Relaxed crystal structures

TlF (I41/amd), relaxed in r2SCAN:
{"group": "I4_1/amd", "origin": 2, "cell": {"a": 4.171, "c": 26.151}, "sites": [["F", "4a", 0, 0.75, 0.125], ["F", "4b", 0, 0.25, 0.375], ["Tl", "8e", 0, 0.25, 0.1792]]}
